Relaxed structures from a DFT study of P on Sb's site at the antiphase boundary on (110) in GaSb (F-43m)

They can include metastable forms, forms that only their symmetry keeps from distorting, and reference structures, such as a clean host or a free molecule. Many lattices were held, and may come from another functional. Learned potentials proposed many of the starting structures, and made any amorphous part.

A periodic cell with the fault and a point defect at one site (64 Ga, 1 P and 63 Sb atoms), relaxed in r2SCAN:
128
Lattice="8.673 -6.1327 0 8.673 6.1327 0 0 0 34.7238" pbc="T T T"
Ga 6.496 -3.037 1.099
Ga 10.842 -3.024 1.13
Sb 4.34 -1.486 1.088
Sb 8.668 -1.501 1.091
Sb 13.016 -1.5 1.091
Ga 6.514 3.095 1.099
Ga 10.842 3.113 1.089
Sb 8.67 4.646 1.088
Ga 8.667 -6.085 3.257
Sb 6.483 -4.558 3.282
Sb 10.841 -4.562 3.31
Ga 4.342 0.049 3.257
Ga 8.69 0.016 3.268
Ga 12.993 0.017 3.269
Sb 6.527 1.574 3.282
Sb 10.842 1.572 3.255
Ga 6.486 -2.967 5.427
Sb 8.701 -1.514 5.45
Sb 12.982 -1.514 5.45
Ga 10.841 3.146 5.394
Ga 6.524 3.164 5.427
Sb 4.31 -1.428 5.453
Sb 8.699 4.705 5.453
Ga 10.842 -3.124 5.566
Sb 6.562 -4.631 7.499
P 10.84 -4.598 7.52
Sb 6.449 1.501 7.499
Sb 10.841 1.501 7.494
Ga 8.647 -0.045 7.668
Ga 13.036 -0.045 7.669
Ga 0.188 0.082 7.675
Ga 4.147 0.084 7.675
Ga 8.68 -1.504 9.605
Ga 13.004 -1.503 9.606
Ga 4.284 -1.415 9.612
Ga 8.726 4.717 9.612
Sb 10.842 -3.126 9.66
Sb 6.465 -2.984 9.794
Sb 6.545 3.149 9.794
Sb 10.842 3.104 9.83
Sb 8.688 -0.085 11.879
Sb 12.995 -0.085 11.881
Sb 4.35 -0.045 11.897
Ga 2.169 1.461 11.868
Ga 6.533 1.48 11.892
Ga 10.842 1.458 11.929
Ga 15.15 1.48 11.892
Sb 8.66 6.088 11.897
Sb 10.842 -3.108 14.032
Sb 6.497 -3.118 14.067
Ga 4.342 -1.567 14.076
Ga 8.668 -1.581 14.069
Ga 13.015 -1.581 14.071
Sb 6.513 3.015 14.067
Sb 10.842 3.032 14.07
Ga 8.668 4.565 14.075
Sb 8.675 -0.051 16.243
Sb 4.337 -0.044 16.249
Sb 13.008 -0.05 16.244
Ga 2.169 1.49 16.215
Ga 6.509 1.486 16.242
Ga 10.841 1.49 16.239
Ga 15.175 1.486 16.242
Sb 8.673 6.088 16.249
Sb 6.504 -3.114 18.414
Sb 10.842 -3.118 18.399
Ga 4.335 -1.579 18.42
Ga 8.675 -1.582 18.416
Ga 13.008 -1.581 18.417
Sb 6.506 3.018 18.414
Sb 10.842 3.016 18.416
Ga 8.675 4.553 18.419
Sb 8.674 -0.05 20.59
Sb 4.337 -0.048 20.593
Sb 13.01 -0.05 20.591
Ga 2.168 1.488 20.58
Ga 6.506 1.488 20.588
Ga 10.841 1.486 20.59
Ga 15.177 1.488 20.588
Sb 8.673 6.085 20.592
Ga 4.337 -1.606 22.749
Ga 8.673 -1.607 22.747
Ga 13.01 -1.607 22.748
Ga 8.674 4.527 22.748
Sb 6.505 -3.136 22.772
Sb 10.842 -3.137 22.769
Sb 6.506 2.996 22.772
Sb 10.842 2.997 22.773
Sb 8.674 -6.103 24.86
Sb 4.337 0.03 24.86
Sb 8.674 0.029 24.859
Sb 13.01 0.028 24.86
Ga 6.505 -4.548 25.043
Ga 10.842 -4.548 25.042
Ga 6.506 1.584 25.043
Ga 10.842 1.584 25.043
Ga 6.505 -3.127 27.019
Ga 10.842 -3.127 27.022
Ga 6.506 3.006 27.019
Ga 10.842 3.007 27.018
Sb 4.337 -1.57 27.202
Sb 8.673 -1.572 27.201
Sb 13.011 -1.572 27.202
Sb 8.674 4.562 27.201
Ga 8.675 -6.068 29.313
Sb 6.506 -4.538 29.289
Sb 10.842 -4.537 29.295
Ga 4.337 0.067 29.313
Ga 8.675 0.063 29.313
Ga 13.01 0.065 29.313
Sb 6.507 1.594 29.289
Sb 10.842 1.594 29.286
Ga 6.504 -3.028 31.473
Ga 10.843 -3.031 31.487
Sb 4.336 -1.492 31.468
Sb 8.674 -1.495 31.47
Sb 13.01 -1.494 31.47
Ga 6.507 3.105 31.473
Ga 10.843 3.102 31.471
Sb 8.676 4.64 31.468
Ga 8.674 -6.092 33.641
Sb 6.504 -4.56 33.645
Ga 4.337 0.042 33.64
Ga 8.674 0.036 33.643
Ga 13.011 0.036 33.644
Sb 6.508 1.573 33.645
Sb 10.842 1.574 33.645
Sb 10.842 -4.555 33.669

A periodic cell with the fault and a point defect at one site (64 Ga, 1 P and 63 Sb atoms), relaxed in r2SCAN:
128
Lattice="8.673 -6.1327 0 8.673 6.1327 0 0 0 34.7238" pbc="T T T"
Ga 6.502 -3.007 1.093
Ga 10.846 -3.007 1.093
Sb 4.315 -1.483 1.112
Sb 8.674 -1.482 1.142
Sb 13.033 -1.483 1.112
Ga 6.523 3.091 1.105
Ga 10.825 3.091 1.105
Sb 8.674 4.645 1.083
Ga 8.674 -6.081 3.243
Sb 6.537 -4.507 3.278
Sb 10.811 -4.508 3.278
Ga 4.318 0.083 3.272
Ga 13.03 0.083 3.271
Sb 6.532 1.543 3.28
Sb 10.817 1.543 3.28
Ga 8.674 -0.067 3.416
Ga 6.677 -2.863 5.389
Ga 10.671 -2.863 5.389
Sb 4.388 -1.461 5.415
P 8.674 -1.465 5.404
Sb 12.96 -1.461 5.416
Ga 6.478 3.143 5.393
Ga 10.87 3.143 5.393
Sb 8.674 4.666 5.417
Sb 6.539 -4.579 7.456
Sb 10.809 -4.579 7.456
Ga 8.674 -0.179 7.49
Sb 6.52 1.466 7.456
Sb 10.826 1.466 7.457
Ga 4.31 -0.015 7.648
Ga 13.037 -0.014 7.648
Ga 8.674 6.095 7.673
Ga 4.31 -1.468 9.611
Ga 8.673 -1.488 9.565
Ga 13.037 -1.468 9.611
Ga 8.673 4.654 9.631
Sb 6.494 -3.016 9.813
Sb 10.853 -3.016 9.813
Sb 6.52 3.08 9.797
Sb 10.826 3.08 9.797
Sb 8.673 -0.069 11.845
Sb 4.33 -0.073 11.893
Sb 13.017 -0.074 11.893
Ga 2.172 1.468 11.919
Ga 6.503 1.455 11.913
Ga 10.844 1.455 11.913
Ga 15.174 1.468 11.919
Sb 8.673 6.072 11.894
Ga 8.673 -1.576 14.043
Sb 6.505 -3.112 14.075
Sb 10.841 -3.112 14.075
Ga 4.334 -1.581 14.077
Ga 13.013 -1.581 14.077
Sb 6.507 3.014 14.069
Sb 10.84 3.014 14.069
Ga 8.674 4.554 14.073
Sb 4.336 -0.05 16.249
Sb 8.674 -0.054 16.231
Sb 13.011 -0.051 16.249
Ga 2.167 1.484 16.247
Ga 6.507 1.482 16.244
Ga 10.84 1.482 16.243
Ga 15.18 1.484 16.247
Sb 8.673 6.079 16.25
Sb 6.505 -3.117 18.419
Sb 10.842 -3.117 18.419
Ga 4.336 -1.583 18.422
Ga 8.674 -1.583 18.411
Ga 13.011 -1.583 18.422
Sb 6.505 3.013 18.418
Sb 10.842 3.013 18.418
Ga 8.674 4.548 18.423
Sb 4.336 -0.05 20.596
Sb 8.674 -0.052 20.59
Sb 13.011 -0.05 20.596
Ga 2.168 1.486 20.594
Ga 6.506 1.485 20.593
Ga 10.841 1.485 20.593
Ga 15.179 1.486 20.593
Sb 8.674 6.082 20.595
Sb 6.505 -3.136 22.777
Sb 10.842 -3.136 22.777
Ga 4.336 -1.607 22.753
Ga 8.673 -1.606 22.751
Ga 13.011 -1.607 22.753
Sb 6.506 2.995 22.777
Sb 10.841 2.995 22.777
Ga 8.673 4.526 22.753
Sb 8.674 -6.102 24.864
Sb 4.336 0.029 24.865
Sb 8.674 0.029 24.868
Sb 13.011 0.029 24.865
Ga 6.505 -4.547 25.047
Ga 10.842 -4.547 25.047
Ga 6.505 1.584 25.048
Ga 10.842 1.584 25.048
Ga 6.506 -3.124 27.023
Ga 10.842 -3.124 27.023
Ga 6.505 3.007 27.023
Ga 10.842 3.007 27.023
Sb 4.337 -1.569 27.208
Sb 8.674 -1.57 27.213
Sb 13.011 -1.569 27.208
Sb 8.674 4.562 27.205
Ga 8.674 -6.068 29.317
Sb 6.508 -4.534 29.293
Sb 10.84 -4.534 29.293
Ga 4.335 0.07 29.319
Ga 8.674 0.064 29.332
Ga 13.012 0.07 29.319
Sb 6.507 1.596 29.294
Sb 10.841 1.596 29.294
Ga 6.506 -3.022 31.475
Ga 10.842 -3.022 31.475
Sb 4.335 -1.489 31.474
Sb 8.674 -1.485 31.5
Sb 13.012 -1.489 31.474
Ga 6.505 3.105 31.478
Ga 10.843 3.105 31.478
Sb 8.674 4.643 31.475
Ga 8.674 -6.08 33.642
Sb 6.503 -4.546 33.65
Sb 10.845 -4.546 33.65
Ga 4.327 0.034 33.652
Ga 13.021 0.035 33.652
Ga 8.674 0.051 33.682
Sb 6.499 1.572 33.652
Sb 10.849 1.572 33.652

A periodic cell with the fault and a point defect at one site (64 Ga, 1 P and 63 Sb atoms), relaxed in r2SCAN:
128
Lattice="8.673 -6.1327 0 8.673 6.1327 0 0 0 34.7238" pbc="T T T"
Ga 6.483 -2.981 1.106
Sb 8.699 -1.523 1.106
Sb 12.985 -1.523 1.106
Sb 4.306 -1.436 1.106
Ga 10.842 3.124 1.077
Ga 6.527 3.152 1.106
Sb 8.705 4.696 1.106
Ga 10.842 -3.132 1.249
Ga 8.844 -5.952 3.235
Sb 6.552 -4.548 3.239
P 10.842 -4.543 3.237
Ga 8.648 0.047 3.237
Ga 13.035 0.048 3.237
Ga 4.166 0.181 3.235
Sb 6.458 1.584 3.239
Sb 10.841 1.58 3.237
Ga 10.842 -3.115 5.212
Ga 6.484 -2.953 5.352
Sb 8.703 -1.507 5.376
Sb 12.98 -1.507 5.376
Sb 4.304 -1.417 5.374
Ga 10.841 3.147 5.382
Ga 6.525 3.179 5.352
Sb 8.704 4.715 5.373
Sb 2.168 1.486 7.431
Sb 6.525 1.508 7.449
Sb 15.158 1.508 7.449
Sb 10.842 1.499 7.479
Ga 8.687 -0.073 7.645
Ga 12.996 -0.074 7.645
Ga 4.346 -0.044 7.656
Ga 8.663 6.088 7.656
Ga 4.345 -1.473 9.629
Ga 8.667 -1.486 9.624
Ga 13.017 -1.487 9.624
Ga 8.666 4.66 9.629
Sb 6.499 -3.045 9.806
Sb 10.842 -3.035 9.774
Sb 6.512 3.088 9.807
Sb 10.842 3.11 9.811
Sb 4.338 -0.069 11.899
Sb 8.676 -0.073 11.893
Sb 13.009 -0.073 11.893
Ga 2.169 1.462 11.898
Ga 6.509 1.457 11.921
Ga 10.842 1.463 11.917
Ga 15.176 1.457 11.921
Sb 8.674 6.064 11.899
Sb 6.505 -3.116 14.076
Sb 10.843 -3.119 14.064
Ga 4.336 -1.581 14.082
Ga 8.676 -1.583 14.078
Ga 13.01 -1.581 14.079
Sb 6.507 3.017 14.076
Sb 10.843 3.014 14.079
Ga 8.676 4.551 14.081
Ga 2.17 1.483 16.244
Ga 6.507 1.483 16.25
Ga 15.179 1.483 16.25
Sb 4.338 -0.052 16.255
Sb 8.674 -0.054 16.253
Sb 13.011 -0.054 16.254
Ga 10.842 1.481 16.252
Sb 8.674 6.081 16.254
Sb 6.505 -3.119 18.424
Sb 10.843 -3.119 18.421
Ga 4.337 -1.583 18.429
Ga 8.674 -1.585 18.426
Ga 13.011 -1.584 18.428
Sb 6.507 3.014 18.424
Sb 10.842 3.014 18.424
Ga 8.675 4.55 18.428
Sb 8.674 -0.051 20.6
Sb 13.01 -0.051 20.601
Sb 4.338 -0.049 20.601
Ga 2.169 1.487 20.6
Ga 6.507 1.486 20.599
Ga 10.842 1.486 20.599
Ga 15.179 1.486 20.599
Sb 8.674 6.083 20.601
Sb 6.505 -3.136 22.783
Sb 10.842 -3.136 22.787
Ga 4.337 -1.606 22.758
Ga 8.674 -1.606 22.759
Ga 13.01 -1.607 22.759
Sb 6.506 2.997 22.783
Sb 10.842 2.997 22.782
Ga 8.674 4.528 22.758
Sb 8.674 -6.101 24.87
Sb 4.337 0.031 24.869
Sb 8.674 0.031 24.87
Sb 13.01 0.03 24.87
Ga 6.504 -4.546 25.054
Ga 10.843 -4.547 25.061
Ga 6.506 1.587 25.054
Ga 10.843 1.586 25.052
Ga 6.503 -3.122 27.029
Ga 10.842 -3.127 27.043
Ga 6.506 3.011 27.028
Ga 10.842 3.008 27.027
Sb 4.335 -1.566 27.212
Sb 8.674 -1.569 27.212
Sb 13.009 -1.569 27.213
Sb 8.675 4.566 27.211
Ga 8.674 -6.062 29.322
Sb 6.504 -4.534 29.297
Sb 10.841 -4.531 29.323
Ga 4.337 0.073 29.321
Ga 8.674 0.066 29.324
Ga 13.01 0.067 29.324
Sb 6.508 1.598 29.297
Sb 10.842 1.599 29.298
Ga 6.495 -3.032 31.486
Ga 10.842 -3.018 31.516
Sb 4.34 -1.48 31.477
Sb 8.667 -1.495 31.48
Sb 13.017 -1.495 31.479
Ga 6.515 3.1 31.486
Ga 10.842 3.118 31.476
Sb 8.671 4.652 31.478
Ga 8.668 -6.072 33.645
Ga 4.342 0.061 33.645
Sb 10.842 1.581 33.642
Sb 6.482 -4.548 33.671
Sb 10.841 -4.548 33.701
Ga 8.692 0.025 33.657
Ga 12.993 0.025 33.657
Sb 6.529 1.584 33.671

A periodic cell with the fault and a point defect at one site (64 Ga, 1 P and 63 Sb atoms), relaxed in r2SCAN:
128
Lattice="8.673 -6.1327 0 8.673 6.1327 0 0 0 34.7238" pbc="T T T"
Ga 6.675 -2.884 1.07
Ga 10.672 -2.884 1.07
Sb 4.385 -1.478 1.066
P 8.673 -1.476 1.067
Sb 12.962 -1.478 1.066
Ga 6.478 3.119 1.07
Ga 10.869 3.118 1.07
Sb 8.674 4.648 1.066
Ga 8.674 -0.069 3.055
Ga 8.673 -6.077 3.227
Sb 6.536 -4.504 3.198
Sb 10.811 -4.504 3.198
Ga 4.315 0.084 3.201
Ga 13.032 0.084 3.2
Sb 6.531 1.542 3.198
Sb 10.816 1.542 3.199
Sb 8.673 -1.463 5.338
Ga 6.5 -2.981 5.367
Ga 10.847 -2.98 5.367
Sb 4.313 -1.463 5.369
Sb 13.034 -1.463 5.369
Ga 6.524 3.116 5.355
Ga 10.823 3.116 5.355
Sb 8.674 4.666 5.397
Sb 2.172 1.507 7.472
Sb 6.499 1.491 7.47
Sb 10.848 1.492 7.47
Sb 15.175 1.507 7.472
Ga 4.327 -0.066 7.65
Ga 8.674 -0.054 7.62
Ga 13.02 -0.066 7.649
Ga 8.674 6.087 7.66
Ga 4.335 -1.481 9.63
Ga 8.674 -1.481 9.603
Ga 13.012 -1.481 9.63
Ga 8.674 4.656 9.63
Sb 6.505 -3.033 9.815
Sb 10.842 -3.033 9.815
Sb 6.507 3.095 9.811
Sb 10.841 3.095 9.811
Sb 4.337 -0.068 11.9
Sb 8.674 -0.072 11.883
Sb 13.011 -0.069 11.899
Ga 2.168 1.461 11.926
Ga 6.507 1.459 11.923
Ga 10.84 1.459 11.923
Ga 15.179 1.461 11.926
Sb 8.674 6.062 11.903
Sb 6.505 -3.115 14.082
Sb 10.842 -3.115 14.082
Ga 4.336 -1.58 14.084
Ga 8.674 -1.579 14.074
Ga 13.011 -1.58 14.084
Sb 6.506 3.015 14.081
Sb 10.842 3.015 14.081
Ga 8.674 4.551 14.086
Sb 4.336 -0.052 16.259
Sb 8.674 -0.053 16.254
Sb 13.011 -0.052 16.259
Ga 2.168 1.484 16.256
Ga 6.505 1.483 16.255
Ga 10.842 1.483 16.255
Ga 15.179 1.484 16.256
Sb 8.674 6.081 16.26
Sb 6.505 -3.118 18.429
Sb 10.842 -3.118 18.429
Ga 4.336 -1.583 18.433
Ga 8.674 -1.583 18.431
Ga 13.011 -1.583 18.433
Sb 6.506 3.014 18.429
Sb 10.842 3.014 18.429
Ga 8.674 4.549 18.432
Sb 8.673 -0.05 20.608
Sb 4.336 -0.05 20.607
Sb 13.011 -0.05 20.607
Ga 2.168 1.487 20.603
Ga 6.505 1.486 20.604
Ga 10.842 1.486 20.604
Ga 15.179 1.487 20.604
Sb 8.673 6.083 20.605
Sb 6.505 -3.135 22.787
Sb 10.842 -3.135 22.787
Ga 4.336 -1.606 22.765
Ga 8.673 -1.606 22.769
Ga 13.011 -1.606 22.765
Sb 6.506 2.996 22.788
Sb 10.841 2.996 22.788
Ga 8.673 4.526 22.762
Sb 8.673 -6.103 24.873
Sb 4.335 0.033 24.876
Sb 8.674 0.028 24.888
Sb 13.011 0.032 24.876
Ga 6.507 -4.545 25.057
Ga 10.84 -4.545 25.057
Ga 6.506 1.585 25.059
Ga 10.841 1.585 25.059
Ga 6.506 -3.12 27.031
Ga 10.841 -3.12 27.031
Ga 6.505 3.008 27.034
Ga 10.842 3.008 27.033
Sb 4.336 -1.569 27.216
Sb 8.673 -1.567 27.239
Sb 13.012 -1.569 27.216
Sb 8.674 4.566 27.217
Ga 8.674 -6.053 29.322
Sb 6.502 -4.526 29.301
Sb 10.845 -4.525 29.301
Ga 4.327 0.061 29.333
Ga 13.02 0.061 29.332
Sb 6.499 1.591 29.303
Sb 10.848 1.592 29.303
Ga 8.674 0.074 29.362
Ga 6.501 -3.007 31.479
Ga 10.846 -3.007 31.479
Sb 4.314 -1.483 31.5
Sb 8.673 -1.483 31.531
Sb 13.033 -1.483 31.499
Ga 6.523 3.09 31.49
Ga 10.824 3.09 31.49
Sb 8.674 4.646 31.47
Ga 8.673 -6.074 33.63
Sb 6.536 -4.502 33.665
Sb 10.81 -4.502 33.665
Ga 4.315 0.087 33.658
Ga 13.031 0.087 33.657
Sb 6.531 1.544 33.665
Sb 10.816 1.545 33.664
Ga 8.674 -0.065 33.804
